Relaxed structures: Cmc21 Gd3GaO6(110) on P4/mmm K2PdCl4(201)

2 cells of Gd3GaO6(110) on 1 of K2PdCl4(201), with [1-10] along [010]; the film is strained by −1.9% and −2.3% in the plane and +2.2% along its normal. The learned potential PET-MAD placed the film on the substrate, for up to three pairs of terminations. DFT then relaxed up to 6 Å on each side of the interface, with the rest of the substrate held and the rest of the film rigid, and the same atoms of each slab alone.

The interface (28 Cl, 12 Ga, 36 Gd, 14 K, 72 O and 7 Pd atoms), relaxed in r2SCAN+rVV10:
169
Lattice="7.0043 0 0 0 10.6497 0 0 0 53.76" pbc="T T F"
Cl 1.611 6.538 7.001
Cl 5.38 6.551 6.991
K 3.489 8.86 7.016
Pd 6.997 7.605 8.24
Cl 1.645 8.732 9.45
Cl 5.345 8.733 9.448
K 3.499 5.928 9.534
Cl 1.648 3.355 9.713
Cl 5.353 3.358 9.712
K 7.002 0.776 9.799
Pd 7.003 4.454 10.915
Cl 1.641 5.568 12.129
Cl 5.361 5.569 12.13
K -0.001 8.268 12.248
K 3.499 2.986 12.278
Cl 1.649 0.345 12.378
Cl 5.352 0.351 12.376
Pd 0 1.436 13.592
Cl 1.637 2.513 14.825
Cl 5.367 2.513 14.825
K 0 5.25 14.911
K 3.502 10.575 14.911
Cl 1.637 7.988 14.997
Cl 5.367 7.988 14.997
Pd 0 9.064 16.23
K 0 2.229 17.549
K 3.502 7.554 17.549
Cl 1.637 10.141 17.463
Cl 5.367 10.141 17.463
Cl 1.637 4.966 17.635
Cl 5.367 4.966 17.635
Pd 0 6.043 18.868
Cl 1.646 7.121 20.097
Cl 5.338 7.119 20.056
K 3.445 4.454 20.221
K 7.001 9.827 20.237
Cl 5.452 1.933 20.26
Cl 1.697 1.841 20.479
Pd 0.021 2.967 21.62
K 6.952 6.575 22.608
Cl 5.284 4.08 22.68
K 3.804 1.188 22.86
Cl 1.61 3.995 22.974
Cl 5.667 9.331 23.013
Cl 1.811 8.478 23.908
Pd 0.393 10.35 24.233
Cl 6.065 1.421 24.921
Cl 2.1 0.874 25.219
K 3.959 5.533 25.161
O 5.766 3.966 26.58
O 5.872 9.052 26.625
Gd 0.814 2.99 26.751
O 2.757 3.985 26.765
Gd 0.946 8.367 26.82
O 2.86 9.267 27.006
Ga 4.284 3.135 27.384
Ga 4.372 8.398 27.465
O 4.154 6.588 27.555
O 4.133 1.376 27.71
Gd 5.978 0.199 28.227
O 0.877 6.757 28.214
O 0.848 1.468 28.256
Gd 5.995 5.51 28.362
O 0.685 4.104 28.681
O 0.694 9.461 28.701
Gd 2.594 0.02 28.878
Gd 2.558 5.324 28.906
O 4.46 3.983 29.086
O 4.566 9.298 29.143
O 5.774 1.296 30.238
O 5.77 6.653 30.271
Gd 0.746 2.635 30.363
Gd 0.749 8.007 30.377
O 2.62 6.772 30.628
O 2.617 1.441 30.657
O 2.364 4.131 30.94
O 2.375 9.458 30.943
Gd 4.206 2.896 31.073
Gd 4.211 8.243 31.11
O 6.223 3.94 31.666
O 6.24 9.263 31.701
Ga 6.011 0.41 31.845
Ga 6.013 5.732 31.865
O 0.463 1.379 32.469
O 0.463 6.704 32.469
Gd 2.41 0.259 32.607
Gd 2.41 5.583 32.607
O 4.678 1.19 32.891
O 4.678 6.515 32.891
O 4.039 3.855 33.537
O 4.039 9.18 33.537
Gd 6.321 2.891 33.824
Gd 6.321 8.216 33.824
O 1.244 4.033 33.964
O 1.244 9.358 33.964
Ga 2.707 3.076 34.599
Ga 2.707 8.401 34.599
O 2.546 1.258 34.754
O 2.546 6.582 34.754
Gd 4.521 0.215 35.342
Gd 4.521 5.54 35.342
O 6.353 1.463 35.498
O 6.353 6.788 35.498
O 6.09 4.106 35.772
O 6.09 9.431 35.772
Gd 0.969 0.006 36.06
Gd 0.969 5.33 36.06
O 2.941 3.998 36.209
O 2.941 9.323 36.209
O 4.204 1.323 37.336
O 4.204 6.648 37.336
Gd 6.199 2.651 37.491
Gd 6.199 7.976 37.491
O 1.086 1.443 37.785
O 1.086 6.768 37.785
O 0.808 4.128 38.056
O 0.808 9.452 38.056
Gd 2.654 2.918 38.209
Gd 2.654 8.243 38.209
O 4.67 3.936 38.79
O 4.67 9.261 38.79
Ga 4.451 0.413 38.945
Ga 4.451 5.738 38.945
O 5.912 1.379 39.584
O 5.912 6.704 39.584
Gd 0.855 0.259 39.722
Gd 0.855 5.583 39.722
O 3.123 1.19 40.006
O 3.123 6.515 40.006
O 2.484 3.855 40.653
O 2.484 9.18 40.653
Gd 4.766 2.891 40.94
Gd 4.766 8.216 40.94
O 6.693 4.033 41.08
O 6.693 9.358 41.08
Ga 1.152 3.076 41.715
Ga 1.152 8.401 41.715
O 0.966 1.267 41.845
O 0.966 6.592 41.845
Gd 2.966 0.235 42.469
O 4.795 1.449 42.549
Gd 2.966 5.56 42.469
O 4.795 6.774 42.549
O 4.54 4.096 42.893
O 4.54 9.421 42.893
Gd 6.399 5.318 43.094
Gd 6.399 10.643 43.094
O 1.367 4.027 43.277
O 1.367 9.351 43.277
O 2.711 1.368 44.402
O 2.711 6.692 44.402
Gd 4.601 2.688 44.631
Gd 4.601 8.013 44.631
O 6.504 1.462 44.728
O 6.504 6.787 44.728
Gd 1.22 2.856 45.184
Gd 1.22 8.181 45.184
O 6.318 4.074 45.304
O 6.318 9.399 45.304
O 3.01 4.013 45.792
O 3.01 9.338 45.792
Ga 2.872 0.469 46.112
Ga 2.872 5.794 46.112
Gd 6.324 0.407 46.575
O 4.419 1.312 46.616
Gd 6.324 5.731 46.575
O 4.419 6.637 46.616
O 1.325 1.171 46.852
O 1.325 6.496 46.852

The slab of P4/mmm K2PdCl4(201) alone (28 Cl, 14 K and 7 Pd atoms), relaxed in r2SCAN+rVV10:
49
Lattice="7.0043 0 0 0 10.6497 0 0 0 32" pbc="T T F"
Cl 1.611 6.538 6.786
Cl 5.38 6.551 6.776
K 3.489 8.86 6.802
Pd 6.997 7.605 8.025
Cl 1.645 8.732 9.235
Cl 5.345 8.733 9.234
K 3.499 5.928 9.319
Cl 1.648 3.355 9.498
Cl 5.353 3.358 9.498
K 7.002 0.776 9.585
Pd 7.003 4.454 10.701
Cl 1.641 5.568 11.914
Cl 5.361 5.569 11.915
K -0.001 8.268 12.033
K 3.499 2.986 12.064
Cl 1.649 0.345 12.163
Cl 5.352 0.351 12.161
Pd 0 1.436 13.377
Cl 1.637 2.513 14.611
Cl 5.367 2.513 14.611
K 0 5.25 14.697
K 3.502 10.575 14.697
Cl 1.637 7.988 14.782
Cl 5.367 7.988 14.782
Pd 0 9.064 16.016
Cl 1.637 10.141 17.249
Cl 5.367 10.141 17.249
K 0 2.229 17.335
K 3.502 7.554 17.335
Cl 1.637 4.966 17.421
Cl 5.367 4.966 17.421
Pd 0 6.043 18.654
Cl 1.644 7.125 19.866
Cl 5.359 7.124 19.865
K 3.5 4.543 20.021
K 7.002 9.896 20.021
Cl 1.621 2.015 20.154
Cl 5.38 2.017 20.155
Pd -0.001 3.085 21.406
K 7.002 6.865 22.479
Cl 1.652 4.148 22.658
Cl 5.353 4.149 22.66
Cl 1.629 9.46 22.66
Cl 5.365 9.461 22.66
K 3.498 1.284 22.751
Pd 7 10.518 23.923
Cl 1.649 0.859 25.205
Cl 5.349 0.867 25.202
K 0.004 3.285 25.152

The strained slab of Cmc21 Gd3GaO6(110) alone (12 Ga, 36 Gd and 72 O atoms), relaxed in r2SCAN+rVV10:
120
Lattice="7.0043 0 0 0 10.6497 0 0 0 33.6" pbc="T T F"
O 5.853 3.813 6.625
O 5.853 9.137 6.625
Gd 0.882 3.027 6.875
O 2.786 3.995 6.857
Gd 0.882 8.352 6.875
O 2.786 9.32 6.857
Ga 4.308 3.121 7.378
Ga 4.308 8.446 7.378
O 4.135 1.346 7.694
O 4.135 6.671 7.694
Gd 5.955 0.185 8.309
O 0.86 1.419 8.252
Gd 5.955 5.51 8.309
O 0.86 6.744 8.252
O 0.689 4.103 8.73
O 0.689 9.428 8.73
Gd 2.587 0.004 8.902
Gd 2.587 5.329 8.902
O 4.492 3.974 9.106
O 4.492 9.299 9.106
O 5.784 1.292 10.279
O 5.784 6.617 10.279
Gd 0.756 2.635 10.41
Gd 0.756 7.96 10.41
O 2.625 1.425 10.665
O 2.625 6.75 10.665
O 2.376 4.113 10.963
O 2.376 9.438 10.963
Gd 4.216 2.892 11.09
Gd 4.216 8.217 11.09
O 6.235 3.919 11.702
O 6.235 9.244 11.702
Ga 6.018 0.388 11.879
Ga 6.018 5.713 11.879
O 0.471 1.36 12.491
O 0.471 6.685 12.491
Gd 2.418 0.239 12.629
Gd 2.418 5.564 12.629
O 4.687 1.171 12.913
O 4.687 6.496 12.913
O 4.048 3.836 13.559
O 4.048 9.161 13.559
Gd 6.329 2.871 13.846
Gd 6.329 8.196 13.846
O 1.252 4.014 13.986
O 1.252 9.339 13.986
Ga 2.715 3.057 14.621
Ga 2.715 8.381 14.621
O 2.554 1.238 14.776
O 2.554 6.563 14.776
Gd 4.529 0.196 15.364
Gd 4.529 5.521 15.364
O 6.361 1.444 15.52
O 6.361 6.769 15.52
O 6.099 4.087 15.794
O 6.099 9.411 15.794
Gd 0.977 5.311 16.082
Gd 0.977 10.636 16.082
O 2.949 3.979 16.23
O 2.949 9.304 16.23
O 4.212 1.304 17.358
O 4.212 6.628 17.358
Gd 6.208 2.632 17.513
Gd 6.208 7.957 17.513
O 1.094 1.424 17.806
O 1.094 6.748 17.806
O 0.817 4.108 18.078
O 0.817 9.433 18.078
Gd 2.662 2.899 18.231
Gd 2.662 8.224 18.231
O 4.679 3.917 18.812
O 4.679 9.242 18.812
Ga 4.459 0.394 18.967
Ga 4.459 5.719 18.967
O 5.92 1.36 19.606
O 5.92 6.685 19.606
Gd 0.863 0.239 19.744
Gd 0.863 5.564 19.744
O 3.131 1.171 20.028
O 3.131 6.496 20.028
O 2.492 3.836 20.675
O 2.492 9.161 20.675
Gd 4.774 2.871 20.962
Gd 4.774 8.196 20.962
O 6.701 4.014 21.101
O 6.701 9.339 21.101
Ga 1.16 3.057 21.736
Ga 1.16 8.381 21.736
O 0.975 1.248 21.867
O 0.975 6.573 21.867
Gd 2.974 0.216 22.491
Gd 2.974 5.541 22.491
O 4.803 1.43 22.571
O 4.803 6.755 22.571
O 4.548 4.077 22.915
O 4.548 9.402 22.915
Gd 6.407 5.299 23.116
Gd 6.407 10.623 23.116
O 1.375 4.007 23.299
O 1.375 9.332 23.299
O 2.719 1.348 24.424
O 2.719 6.673 24.424
O 6.513 1.443 24.75
Gd 4.609 2.669 24.652
O 6.513 6.768 24.75
Gd 4.609 7.993 24.652
Gd 1.229 2.837 25.206
Gd 1.229 8.162 25.206
O 6.326 4.055 25.326
O 6.326 9.38 25.326
O 3.019 3.994 25.814
O 3.019 9.319 25.814
Ga 2.88 0.45 26.134
Ga 2.88 5.774 26.134
Gd 6.332 0.387 26.597
O 4.427 1.293 26.638
Gd 6.332 5.712 26.597
O 4.427 6.618 26.638
O 1.333 1.152 26.874
O 1.333 6.477 26.874
